Relaxed point defects in Mg2PdO4 (P1)

Each is one defect in a periodic cell, named by the atoms that it adds and removes. Nearby atoms may have rearranged, and its site needn't be the most stable one. Unless it was free, the lattice is the bulk crystal's, which may come from another functional.

O in place of one Pd atom (Mg32O65Pd15, charge -4), loosely relaxed in r2SCAN:
112
Lattice="-6.005 -5.9519 -8.4009 0.0119 -11.9847 0.0488 -6.0869 5.9639 8.4508" pbc="T T T"
O -5.507 -4.977 -6.815
O -6.106 -10.495 -6.416
O -6.132 -13.467 -6.257
Mg -7.494 -12.007 -6.251
Mg -7.482 -6.001 -6.337
Mg -7.518 -8.964 -6.232
O -6.183 -7.558 -6.212
O -6.275 -4.416 -5.635
Mg -4.457 -10.484 -5.323
Mg -4.335 -4.465 -5.284
O -7.601 -14.788 -4.198
Mg -6.045 -13.451 -4.245
O -7.58 -12.073 -4.186
O -7.591 -8.864 -4.2
Mg -6.065 -7.448 -4.236
O -7.63 -6.138 -4.182
O -4.449 -6.079 -4.153
O -4.489 -12.052 -4.122
O -4.485 -8.859 -4.077
O -4.462 -14.822 -4.045
Mg -7.569 -4.441 -3.245
Mg -7.595 -10.442 -3.118
O -9.186 -13.53 -2.162
O -3.136 -7.497 -2.15
Mg -4.541 -5.981 -2.156
O -5.9 -13.5 -2.107
O -3.141 -13.5 -2.144
Mg -4.538 -11.97 -2.103
Pd -4.522 -8.957 -2.078
O -9.171 -7.477 -2.126
O -5.878 -7.485 -2.139
Pd -4.543 -2.96 -2.115
O -9.16 -10.436 -1.966
O -5.92 -10.421 -1.99
O -3.157 -10.444 -1.985
O -9.185 -4.466 -2.009
O -3.155 -4.451 -2.015
O -5.934 -4.439 -2.023
Mg -1.452 -7.637 -1.078
Mg -7.517 -7.531 -1.096
Mg -7.576 -1.498 -1.084
Mg -1.473 -1.506 -1.095
O -10.135 -12.059 -0.119
O -10.359 -9.015 -0.078
O -10.586 -3.161 -0.064
O -4.536 -3.122 -0.054
O -4.567 -11.854 -0.03
Pd -9.013 -10.476 0.049
O -4.539 -9.063 -0.046
O -1.525 -5.854 0.014
O -10.576 -5.837 -0.019
O -7.559 -5.833 0.05
O -4.547 -5.828 -0.044
Pd -9.069 -4.498 0.022
Pd -6.063 -4.491 0.03
Pd -3.015 -4.511 0.016
O -1.517 -3.186 0.04
O -7.483 -11.819 0.074
Pd -6.024 -10.465 0.058
Pd -3.003 -10.507 0.052
O -7.495 -9.078 0.108
O -1.71 -9.065 0.135
O -7.572 -3.15 0.062
O -1.799 -0.027 0.056
Mg -10.616 -7.526 1.19
Mg -4.569 -7.449 1.216
Mg -4.573 -1.406 1.204
Mg -10.707 -0.907 1.453
O -8.84 -10.469 2.044
O -6.081 -10.475 2.043
O -2.895 -10.525 2.02
O -8.948 -4.492 1.997
O -6.143 -4.487 2.01
O -2.914 -4.533 1.987
Mg -1.496 -8.988 2.111
Mg -7.511 -0.013 2.15
Mg -7.501 -8.942 2.182
O -6.175 -7.457 2.207
Mg -7.538 -6.001 2.196
Mg -7.564 -2.956 2.172
O -6.199 -1.509 2.161
O -8.982 -7.466 2.278
O -2.94 -7.482 2.251
O -8.998 -1.464 2.278
O -2.958 -1.546 2.251
Mg -4.47 1.429 3.103
Mg -4.517 -4.549 3.158
O -7.615 -8.851 4.228
Pd -3.048 -7.482 4.231
Mg -6.072 -7.446 4.221
O -7.632 -2.88 4.196
Pd -9.072 -1.484 4.247
Mg -6.078 -1.519 4.189
Pd -3.06 -1.532 4.233
O -7.616 -0.114 4.231
Pd -9.078 -7.454 4.264
O -7.632 -6.085 4.252
O -4.514 -6.116 4.319
O -4.561 -2.925 4.325
O -4.535 -0.133 4.276
O -4.538 -8.902 4.353
Mg -7.626 1.538 5.275
Mg -7.588 -4.441 5.354
O -5.896 -4.469 6.246
Pd -4.573 -3.036 6.349
O -5.927 -1.557 6.304
Mg -4.577 -0.057 6.276
Pd -4.577 2.97 6.299
O -5.944 4.412 6.266
Mg -4.625 -5.978 6.378
O -5.968 1.495 6.406
Pd -6.091 1.445 8.453

O in place of one Pd atom (Mg32O65Pd15, charge -1, atomic moments summing to 0.9 μB), loosely relaxed in r2SCAN:
112
Lattice="-6.005 -5.9519 -8.4009 0.0119 -11.9847 0.0488 -6.0869 5.9639 8.4508" pbc="T T T"
O -5.711 -16.872 -7.886
O -5.917 -4.638 -6.518
O -6.082 -10.478 -6.398
O -6.185 -7.501 -6.254
O -6.137 -13.491 -6.242
Mg -7.481 -11.999 -6.224
Mg -7.518 -8.97 -6.221
Mg -4.438 -10.525 -5.282
Mg -4.319 -4.521 -5.265
O -7.56 -14.849 -4.227
Mg -6.037 -13.459 -4.227
O -7.57 -12.078 -4.159
O -7.586 -8.845 -4.197
Mg -6.062 -7.444 -4.236
O -7.589 -6.075 -4.229
O -4.482 -14.873 -4.051
Pd -9.027 -13.439 -4.133
O -4.484 -12.087 -4.115
O -4.493 -8.869 -4.076
O -4.491 -6.085 -4.141
Mg -7.609 -4.441 -3.163
Mg -7.614 -10.429 -3.099
O -3.147 -7.511 -2.162
O -5.898 -1.538 -2.16
O -3.16 -13.531 -2.136
Mg -4.548 -11.989 -2.107
Pd -4.536 -8.97 -2.08
O -9.16 -7.457 -2.132
O -5.887 -7.506 -2.124
Mg -4.552 -5.996 -2.14
Pd -4.547 -2.992 -2.114
O -9.195 -13.457 -2.045
O -3.172 -10.463 -1.972
O -5.933 -10.436 -1.976
Pd -10.566 -8.945 -2.025
O -5.942 -4.457 -2
O -3.159 -4.472 -2.004
O -9.196 -4.432 -1.965
O -9.189 -10.442 -1.9
Mg -1.452 -7.607 -1.107
Mg -7.518 -7.523 -1.072
Mg -1.498 -1.556 -1.137
Mg -7.501 -1.515 -1.073
O -10.316 -8.9 -0.055
O -4.532 -3.139 -0.057
O -4.576 -11.847 -0.012
O -4.549 -9.106 -0.034
O -10.568 -5.802 0.005
O -4.536 -5.839 -0.032
O -1.503 -5.843 0.021
Pd -6.05 -4.499 0.049
Pd -3.01 -4.517 0.023
Pd -0.004 -4.506 0.023
O -10.574 -3.114 -0.005
O -1.868 -0.051 0.038
O -7.562 -11.821 0.109
Pd -6.045 -10.491 0.071
Pd -3.013 -10.516 0.052
Pd -9.039 -10.396 0.116
O -7.512 -9.119 0.107
O -1.747 -9.071 0.102
O -7.559 -5.818 0.074
Pd -9.051 -4.484 0.059
O -7.549 -3.15 0.088
O -1.519 -3.183 0.053
O -10.586 -11.708 0.274
Mg -4.566 -7.444 1.236
Mg -4.586 -1.427 1.21
Mg -10.599 -7.433 1.25
Mg -10.637 -1.524 1.315
O -2.848 -10.523 2.028
O -8.934 -4.476 2.028
O -6.119 -4.489 2.03
O -2.892 -4.542 1.991
O -6.085 -10.473 2.054
O -8.862 -10.428 2.08
Mg -1.501 -8.971 2.096
Mg -1.552 -0.111 2.073
Mg -7.485 -8.934 2.227
O -6.168 -7.461 2.222
Mg -7.523 -5.995 2.228
Mg -7.521 -2.963 2.201
O -6.193 -1.497 2.18
Mg -7.509 -0.008 2.178
O -8.958 -7.459 2.304
O -2.938 -7.497 2.295
O -2.97 -1.566 2.254
O -8.971 -1.478 2.265
Mg -4.457 1.45 3.111
Mg -4.482 -4.534 3.152
Mg -6.064 -7.45 4.238
O -7.627 -2.86 4.225
Mg -6.07 -1.487 4.201
Pd -3.044 -1.503 4.233
O -7.638 -0.114 4.242
O -7.591 -8.848 4.267
Pd -9.075 -7.479 4.281
O -7.634 -6.102 4.294
O -4.484 -6.11 4.328
Pd -9.086 -1.49 4.254
O -4.514 -0.109 4.286
O -4.52 -8.887 4.406
O -4.529 -2.9 4.36
Mg -7.625 1.531 5.295
Mg -7.608 -4.435 5.36
Mg -4.627 -5.94 6.324
O -5.9 -4.415 6.31
O -5.906 -1.527 6.313
Mg -4.569 -0.021 6.289
Pd -4.571 3.007 6.339
O -5.9 -7.512 6.377
O -5.957 1.535 6.43

O in place of one Pd atom (Mg32O65Pd15, charge -3, atomic moments summing to 0.9 μB), loosely relaxed in r2SCAN:
112
Lattice="-6.005 -5.9519 -8.4009 0.0119 -11.9847 0.0488 -6.0869 5.9639 8.4508" pbc="T T T"
O -5.589 -5.125 -6.798
O -6.098 -10.459 -6.408
O -6.148 -13.457 -6.264
O -6.163 -7.492 -6.254
Mg -7.495 -11.98 -6.242
Mg -7.518 -8.947 -6.237
O -6.159 -4.313 -5.819
Mg -4.449 -10.508 -5.306
Mg -4.273 -4.522 -5.248
O -7.591 -14.807 -4.227
Mg -6.048 -13.451 -4.247
O -7.583 -12.067 -4.183
O -7.568 -8.835 -4.215
Mg -6.049 -7.431 -4.239
O -7.596 -6.089 -4.223
O -4.493 -12.071 -4.12
O -4.484 -8.864 -4.084
O -4.461 -6.088 -4.128
O -4.463 -14.843 -4.04
Mg -7.595 -4.427 -3.207
Mg -7.601 -10.421 -3.124
O -9.172 -13.528 -2.165
O -5.898 -13.514 -2.117
O -3.149 -13.511 -2.146
Mg -4.549 -11.974 -2.104
Pd -4.531 -8.959 -2.085
O -9.154 -7.456 -2.121
O -5.88 -7.486 -2.134
O -3.136 -7.503 -2.148
Mg -4.541 -5.987 -2.139
Pd -4.543 -2.97 -2.113
O -9.166 -10.437 -1.964
O -5.93 -10.42 -1.993
O -3.168 -10.447 -1.986
O -9.188 -4.452 -1.985
O -3.153 -4.455 -2.009
O -5.938 -4.439 -2.015
Mg -1.449 -7.638 -1.076
Mg -7.51 -7.533 -1.08
Mg -7.557 -1.499 -1.087
Mg -1.48 -1.5 -1.112
O -10.188 -12.051 -0.11
O -10.416 -9.066 -0.054
O -4.559 -9.059 -0.057
O -4.538 -3.119 -0.056
O -4.585 -11.853 -0.032
Pd -9.023 -10.492 0.048
Pd -3.02 -10.505 0.044
O -10.572 -5.82 -0.001
O -4.543 -5.823 -0.039
O -1.516 -5.831 0.02
Pd -9.064 -4.484 0.041
Pd -6.054 -4.485 0.037
Pd -3.017 -4.5 0.018
O -1.514 -3.174 0.044
O -10.58 -3.122 -0.029
O -1.811 -0.023 0.047
O -7.486 -11.825 0.078
Pd -6.034 -10.465 0.058
O -7.511 -9.088 0.109
O -1.691 -9.088 0.121
O -7.554 -5.813 0.06
O -7.562 -3.146 0.076
Mg -10.622 -7.524 1.193
Mg -4.592 -7.442 1.216
Mg -4.581 -1.403 1.202
Mg -10.62 -1.277 1.255
O -8.862 -10.476 2.037
O -6.091 -10.476 2.042
O -2.892 -10.511 2.02
O -8.939 -4.484 2.013
O -6.133 -4.49 2.016
O -2.905 -4.511 1.988
Mg -1.572 -0.077 2.04
Mg -1.566 -8.93 2.086
Mg -7.513 -8.948 2.18
O -6.189 -7.461 2.211
O -2.961 -7.445 2.247
Mg -7.541 -6.003 2.209
Mg -7.537 -2.961 2.191
O -6.191 -1.504 2.177
Mg -7.514 -0.015 2.152
O -8.988 -7.466 2.282
O -2.967 -1.552 2.256
O -8.978 -1.489 2.283
Mg -4.477 1.436 3.1
Mg -4.505 -4.537 3.164
O -7.617 -8.857 4.229
Mg -6.075 -7.45 4.222
Pd -3.043 -7.479 4.229
O -7.622 -2.871 4.212
Mg -6.068 -1.503 4.203
Pd -3.043 -1.507 4.237
O -7.626 -0.113 4.235
Pd -9.082 -7.467 4.268
O -7.642 -6.094 4.265
O -4.508 -6.118 4.318
O -4.522 -2.897 4.337
Pd -9.073 -1.495 4.258
O -4.52 -0.118 4.287
O -4.535 -8.9 4.368
Mg -7.619 1.537 5.285
Mg -7.592 -4.441 5.363
O -5.891 -4.458 6.247
O -5.919 -1.547 6.317
Mg -4.572 -0.049 6.29
Pd -4.572 2.981 6.308
O -5.938 4.419 6.268
Mg -4.623 -5.971 6.372
Pd -4.566 -3.026 6.361
O -5.963 1.51 6.422
Pd -6.086 1.462 8.463

Mg in place of one O atom (Mg33O63Pd16, charge +2), loosely relaxed in r2SCAN:
112
Lattice="-6.005 -5.9519 -8.4009 0.0119 -11.9847 0.0488 -6.0869 5.9639 8.4508" pbc="T T T"
Pd -6.003 -16.452 -8.328
O -6.066 -10.531 -6.418
O -6.095 -16.478 -6.339
O -6.085 -7.547 -6.269
Mg -7.424 -6.069 -6.286
Mg -7.512 -14.971 -6.179
O -6.182 -13.498 -6.238
Mg -7.51 -12.004 -6.244
Mg -7.424 -9.011 -6.217
Mg -4.446 -10.488 -5.284
Mg -4.459 -4.484 -5.3
Mg -6.024 -13.381 -4.261
O -7.518 -6.254 -4.268
O -7.598 -12.086 -4.178
O -7.545 -8.9 -4.189
Pd -8.999 -7.53 -4.166
Mg -5.976 -7.519 -4.25
Pd -2.984 -7.427 -4.156
Pd -3.019 -13.394 -4.138
O -4.522 -12.036 -4.073
O -4.474 -6.06 -4.117
O -7.572 -14.835 -4.021
O -4.522 -14.805 -4.004
O -4.442 -8.865 -4.032
Mg -7.628 -4.678 -3.36
Mg -7.596 -10.465 -3.078
O -9.196 -13.47 -2.095
O -3.173 -13.465 -2.076
Mg -4.564 -11.914 -2.086
O -9.178 -7.486 -2.115
O -5.866 -7.481 -2.099
O -3.134 -7.493 -2.117
Mg -4.568 -5.954 -2.129
Pd -4.556 -2.925 -2.072
Pd -4.524 -8.946 -2.033
O -3.21 -4.4 -1.991
O -9.091 -4.34 -2.014
O -6.054 -4.325 -2.009
Mg -7.62 -2.635 -2.031
O -5.998 -1.479 -1.976
O -9.18 -10.418 -1.905
O -5.95 -10.389 -1.917
O -3.157 -10.438 -1.927
Mg -1.46 -7.551 -1.06
Mg -7.495 -7.493 -1.069
Mg -1.472 -1.537 -1.104
Mg -6.495 -1.195 -0.056
O -4.65 -11.854 0.047
O -10.635 -9.085 0.015
O -4.447 -9.073 0.001
O -10.527 -5.786 -0.026
O -4.566 -5.778 -0.017
O -1.529 -5.812 0.013
Pd -3.024 -4.474 0.037
Pd -9.055 -4.442 0.046
O -10.581 -3.103 -0.037
O -4.552 -3.051 -0.006
O -7.542 -3.028 0.001
O -10.534 -11.78 0.05
O -1.514 -11.844 0.077
Pd -3.03 -10.509 0.09
Pd -8.99 -10.427 0.111
Pd -6.167 -10.426 0.118
O -1.541 -9.197 0.114
O -7.578 -9.067 0.145
O -7.556 -5.765 0.07
Pd -6.056 -4.445 0.067
O -1.505 -3.176 0.056
Mg -10.577 -1.396 1.233
Mg -10.642 -7.39 1.278
Mg -4.595 -7.406 1.251
Mg -4.42 -1.297 1.43
O -6.281 -1.351 1.879
O -2.884 -4.532 1.992
O -8.947 -4.426 2.003
O -6.13 -4.4 2.035
O -2.911 1.405 2.023
O -8.931 -10.412 2.086
O -6.194 -10.432 2.108
O -6.209 -7.421 2.213
Mg -7.545 -5.953 2.228
Mg -7.572 -2.919 2.2
Mg -7.558 -8.879 2.258
O -2.947 -7.535 2.277
O -9.01 -7.407 2.33
O -2.818 -1.613 2.279
O -8.949 -1.407 2.298
Mg -7.6 0.133 2.395
Mg -4.472 -4.539 3.136
Mg -4.542 1.497 3.115
Pd -3.073 -7.458 4.249
Mg -6.105 -7.422 4.232
O -7.573 -2.824 4.21
O -4.487 -0.154 4.226
O -7.641 -8.802 4.283
O -7.659 -6.058 4.287
O -4.511 -6.09 4.325
Mg -6.079 -1.466 4.306
O -7.601 -0.103 4.345
O -4.565 -8.859 4.386
O -4.543 -2.905 4.377
Mg -7.644 -4.413 5.339
Mg -7.659 1.592 5.33
O -5.922 -7.513 6.345
Mg -4.551 0.003 6.263
Pd -4.607 3.025 6.314
Mg -4.559 -5.986 6.359
Pd -4.572 -2.997 6.38
O -5.903 -1.52 6.358
O -5.952 1.534 6.412
O -5.963 -4.454 6.478
Pd -6.082 1.465 8.46

Mg in place of one O atom (Mg33O63Pd16, charge +4), loosely relaxed in r2SCAN:
112
Lattice="-6.005 -5.9519 -8.4009 0.0119 -11.9847 0.0488 -6.0869 5.9639 8.4508" pbc="T T T"
Pd -6.018 -16.399 -8.317
O -6.132 -10.446 -6.39
O -6.126 -16.437 -6.34
O -6.224 -7.471 -6.279
Mg -7.437 -14.924 -6.162
O -6.194 -13.416 -6.227
Mg -7.493 -11.919 -6.179
Mg -7.499 -5.975 -6.213
Mg -4.511 -10.457 -5.273
Mg -4.503 -4.526 -5.298
O -7.629 -14.757 -4.161
Mg -6.056 -13.393 -4.199
O -7.619 -12.033 -4.158
O -7.601 -8.845 -4.239
Mg -6.072 -7.468 -4.244
Pd -2.996 -7.437 -4.163
O -7.606 -6.095 -4.172
O -4.505 -6.112 -4.176
O -4.46 -14.809 -4.105
O -4.457 -12.056 -4.128
O -4.477 -8.854 -4.027
Mg -7.69 -4.413 -3.182
Mg -7.61 -10.39 -3.096
Mg -4.599 -5.951 -2.22
Pd -4.544 -2.981 -2.185
O -5.856 -13.486 -2.101
O -3.122 -13.511 -2.146
O -9.199 -13.43 -2.063
Mg -4.529 -11.982 -2.111
Pd -4.545 -8.976 -2.064
O -9.158 -7.509 -2.121
O -5.881 -7.527 -2.124
O -3.161 -4.462 -2.078
O -5.98 -4.414 -2.062
Pd -10.553 -8.947 -2.032
O -3.174 -7.502 -1.997
O -5.929 -10.45 -1.939
O -3.149 -10.466 -1.936
O -9.183 -10.423 -1.892
O -9.228 -4.404 -1.938
Mg -1.356 -7.562 -1.193
Mg -7.498 -7.501 -1.073
Mg -7.5 -1.509 -1.12
Mg -1.509 -1.529 -1.007
O -4.557 -3.204 -0.184
O -4.593 -5.798 -0.147
O -10.57 -9.081 0.04
O -4.517 -9.1 0.034
O -1.591 -5.899 0.045
O -10.58 -5.791 0.028
Pd -6.102 -4.495 -0.012
Pd -3.038 -4.514 -0.048
Pd -0.035 -4.511 0.041
O -10.621 -3.119 0.008
O -7.544 -11.776 0.137
O -4.54 -11.836 0.128
O -1.516 -11.785 0.107
O -10.578 -11.749 0.082
Pd -9.058 -10.451 0.114
Pd -6.052 -10.456 0.086
Pd -3.013 -10.499 0.065
O -1.576 -9.097 0.115
O -7.596 -5.805 0.112
Pd -9.091 -4.445 0.076
O -1.557 -3.194 0.063
O -7.561 -3.112 0.098
O -7.524 -9.095 0.175
Mg -3.652 -7.331 0.449
Mg -4.618 -1.782 1.051
Mg -10.624 -7.377 1.315
Mg -10.657 -1.4 1.301
O -2.96 -4.515 1.936
O -6.148 -4.495 1.991
O -9.018 -4.351 2.042
O -8.974 -10.519 2.087
O -3.004 -10.508 2.067
O -5.999 -10.296 2.097
Mg -7.716 -5.773 2.246
Mg -1.546 -2.983 2.158
Mg -7.521 -2.9 2.206
O -3.097 -1.383 2.229
O -6.065 -1.311 2.197
Mg -7.596 -0.002 2.226
Mg -7.711 -9.07 2.256
O -3.151 -7.62 2.284
O -8.86 -7.426 2.259
O -8.976 -1.471 2.315
Mg -4.58 0.182 2.456
Mg -4.354 -9.2 2.603
Mg -4.507 -4.572 3.141
O -7.515 -8.771 4.189
O -7.593 -6.071 4.22
O -7.589 -2.834 4.237
Pd -9.058 -7.441 4.261
Pd -3.079 -7.418 4.329
Mg -6.081 -1.481 4.281
Pd -3.049 -1.509 4.257
O -7.63 -0.106 4.262
O -4.51 -0.131 4.334
O -4.61 -6.092 4.363
O -4.53 -2.922 4.383
O -4.611 -8.745 4.461
Mg -6.154 -7.375 4.596
Mg -7.635 -4.43 5.327
Mg -7.599 1.582 5.256
O -5.841 -1.519 6.313
Mg -4.557 0.017 6.298
Mg -4.578 -5.95 6.395
Pd -4.603 3.023 6.394
O -5.975 -4.422 6.498
O -5.972 1.556 6.456
O -5.93 4.506 6.488

Mg in place of one O atom (Mg33O63Pd16, charge +1, atomic moments summing to 1 μB), loosely relaxed in r2SCAN:
112
Lattice="-6.005 -5.9519 -8.4009 0.0119 -11.9847 0.0488 -6.0869 5.9639 8.4508" pbc="T T T"
Pd -6.01 -16.431 -8.331
O -6.066 -10.525 -6.417
O -6.097 -16.462 -6.337
O -6.085 -7.545 -6.262
Mg -7.42 -6.06 -6.288
Mg -7.507 -14.955 -6.176
O -6.184 -13.477 -6.207
Mg -7.51 -11.994 -6.229
Mg -7.423 -9.006 -6.213
Mg -4.446 -10.49 -5.28
Mg -4.457 -4.484 -5.305
O -7.513 -6.25 -4.266
Mg -6.024 -13.37 -4.246
O -7.602 -12.072 -4.156
O -7.543 -8.904 -4.18
Pd -8.997 -7.532 -4.163
Mg -5.975 -7.523 -4.244
Pd -3.018 -13.401 -4.145
O -4.515 -12.036 -4.062
O -4.476 -6.061 -4.12
O -7.569 -14.826 -4.006
O -4.526 -14.805 -3.998
O -4.446 -8.871 -4.043
Mg -7.624 -4.677 -3.353
Mg -7.595 -10.454 -3.038
O -9.204 -13.468 -2.083
O -3.166 -13.471 -2.081
Mg -4.547 -11.909 -2.071
O -9.177 -7.484 -2.113
O -5.867 -7.479 -2.096
O -3.123 -7.476 -2.136
Mg -4.565 -5.959 -2.13
Pd -4.557 -2.925 -2.064
Pd -4.509 -8.936 -2.026
O -3.208 -4.401 -1.993
O -9.094 -4.338 -2.014
O -6.054 -4.323 -2.008
Mg -7.619 -2.627 -2.02
O -5.993 -1.476 -1.954
O -9.207 -10.42 -1.907
O -5.922 -10.391 -1.913
O -3.138 -10.427 -1.925
Mg -1.455 -7.552 -1.066
Mg -1.473 -1.527 -1.092
Mg -7.494 -7.549 -1.049
O -4.593 -11.857 0.049
O -10.58 -11.792 0.043
O -10.738 -8.996 -0.015
O -4.344 -8.976 -0.023
O -10.532 -5.787 -0.03
O -4.565 -5.778 -0.018
O -1.525 -5.814 0.018
Pd -3.024 -4.475 0.038
Pd -9.057 -4.447 0.044
O -10.584 -3.103 -0.037
O -4.548 -3.061 -0.004
O -7.544 -3.03 0.005
Mg -6.53 -1.155 -0.04
O -1.517 -11.853 0.088
Pd -8.992 -10.502 0.109
Pd -6.149 -10.491 0.12
Pd -3.018 -10.482 0.092
O -1.534 -9.169 0.122
O -7.575 -9.118 0.14
O -7.559 -5.772 0.063
Pd -6.055 -4.448 0.065
O -1.504 -3.175 0.058
Mg -4.588 -7.416 1.245
Mg -10.584 -1.384 1.23
Mg -10.659 -7.411 1.268
Mg -4.416 -1.26 1.444
O -6.273 -1.37 1.894
O -2.883 -4.529 1.993
O -8.948 -4.441 2.002
O -6.133 -4.416 2.033
O -2.903 1.424 2.029
O -6.179 -10.464 2.12
O -8.94 -10.441 2.097
Mg -7.559 -8.912 2.225
O -6.21 -7.433 2.205
Mg -7.549 -5.973 2.218
Mg -7.574 -2.931 2.195
O -2.947 -7.521 2.295
O -9.018 -7.419 2.324
O -2.814 -1.611 2.281
O -8.948 -1.424 2.282
Mg -7.606 0.134 2.385
Mg -4.472 -4.535 3.138
Mg -4.54 1.504 3.11
Mg -6.11 -7.432 4.219
O -7.576 -2.832 4.199
O -4.477 -0.151 4.216
O -7.643 -8.81 4.269
Pd -3.074 -7.451 4.263
O -7.66 -6.063 4.278
O -4.522 -6.092 4.324
Pd -9.073 -1.468 4.283
Mg -6.074 -1.47 4.274
O -7.601 -0.11 4.335
O -4.563 -8.858 4.387
O -4.535 -2.908 4.359
Mg -7.642 -4.415 5.33
Mg -7.66 1.584 5.315
O -5.934 -7.52 6.335
O -5.918 -1.504 6.322
Mg -4.557 -0.004 6.255
Pd -4.61 3.025 6.314
Mg -4.576 -5.979 6.362
Pd -4.587 -2.986 6.383
O -5.956 1.533 6.41
O -5.979 -4.444 6.474
Pd -6.083 1.464 8.46

Mg in place of one Pd atom (Mg33O64Pd15, charge -2), loosely relaxed in r2SCAN:
112
Lattice="-6.005 -5.9519 -8.4009 0.0119 -11.9847 0.0488 -6.0869 5.9639 8.4508" pbc="T T T"
Pd -6.002 -10.46 -8.373
Mg -6 -16.46 -8.292
O -6.086 -10.464 -6.394
O -6.089 -16.451 -6.299
O -6.14 -7.488 -6.255
Mg -7.457 -5.956 -6.274
Mg -7.447 -14.963 -6.234
O -6.136 -13.433 -6.229
Mg -7.488 -11.987 -6.215
Mg -7.49 -8.93 -6.228
Mg -4.438 -10.517 -5.292
Mg -4.492 -4.527 -5.338
O -7.573 -14.808 -4.18
Mg -6.032 -13.442 -4.22
O -7.567 -8.836 -4.2
Pd -9.039 -7.457 -4.162
Mg -6.033 -7.439 -4.245
O -7.589 -6.096 -4.181
O -7.581 -12.071 -4.15
O -4.474 -12.073 -4.1
O -4.482 -8.872 -4.063
O -4.463 -6.085 -4.131
O -4.473 -14.86 -4.031
Mg -7.594 -4.432 -3.174
Mg -7.599 -10.42 -3.104
O -9.179 -13.507 -2.094
O -5.872 -13.507 -2.093
O -3.137 -13.516 -2.115
Mg -4.531 -11.977 -2.095
Pd -4.524 -8.968 -2.071
O -9.169 -7.49 -2.111
O -5.874 -7.503 -2.117
O -3.137 -7.508 -2.137
Mg -4.54 -5.989 -2.138
Pd -4.536 -2.979 -2.099
O -3.151 -10.453 -1.969
O -5.921 -10.43 -1.972
O -9.191 -4.458 -1.968
O -3.154 -4.467 -1.988
O -5.931 -4.444 -1.996
O -9.183 -10.445 -1.938
Mg -1.459 -7.594 -1.068
Mg -7.502 -7.543 -1.072
Mg -7.514 -1.526 -1.087
Mg -1.475 -1.51 -1.083
O -10.495 -11.86 0.01
O -4.545 -11.839 -0.003
O -10.509 -9.085 -0.014
O -4.542 -9.103 -0.022
O -10.569 -5.828 0.009
O -4.531 -5.837 -0.018
O -1.51 -5.834 0.037
Pd -3.012 -4.505 0.036
O -10.572 -3.127 -0.013
O -4.53 -3.127 -0.034
O -1.576 -11.874 0.057
O -7.539 -11.829 0.09
Pd -9.061 -10.489 0.084
Pd -6.043 -10.489 0.076
Pd -2.991 -10.501 0.058
O -7.537 -9.131 0.116
O -1.567 -9.132 0.096
O -7.55 -5.828 0.068
Pd -9.056 -4.497 0.058
Pd -6.043 -4.497 0.053
O -7.553 -3.158 0.088
O -1.511 -3.174 0.059
Mg -10.616 -7.49 1.245
Mg -10.614 -1.368 1.238
Mg -4.574 -1.409 1.237
Mg -4.572 -7.454 1.254
O -2.902 -10.504 2.025
O -8.927 -4.5 2.027
O -6.12 -4.505 2.033
O -2.887 -4.511 2.005
O -8.928 -10.491 2.061
O -6.119 -10.494 2.058
Mg -7.531 -8.969 2.214
O -6.186 -7.491 2.216
Mg -7.527 -6.018 2.223
Mg -7.528 -2.977 2.207
O -6.195 -1.507 2.183
Mg -7.54 -0.025 2.181
O -8.976 -7.479 2.301
O -2.928 -7.493 2.28
O -8.976 -1.506 2.279
O -2.93 -1.509 2.254
Mg -4.486 1.435 3.109
Mg -4.481 -4.549 3.158
O -7.605 -8.863 4.25
Mg -6.071 -7.469 4.233
O -7.612 -2.883 4.23
Mg -6.071 -1.501 4.206
O -7.622 -0.129 4.25
Pd -9.075 -7.482 4.287
Pd -3.03 -7.487 4.261
O -7.627 -6.107 4.282
O -4.512 -6.114 4.333
Pd -9.076 -1.498 4.263
O -4.518 -0.124 4.294
O -4.524 -8.905 4.391
O -4.529 -2.914 4.359
Mg -7.642 1.527 5.287
Mg -7.584 -4.457 5.365
O -5.917 -1.548 6.326
Mg -4.574 -0.041 6.295
Pd -4.575 2.979 6.33
O -5.933 4.426 6.295
Mg -4.597 -5.998 6.361
O -5.94 -4.464 6.45
Pd -4.57 -3.021 6.37
O -5.965 1.51 6.43
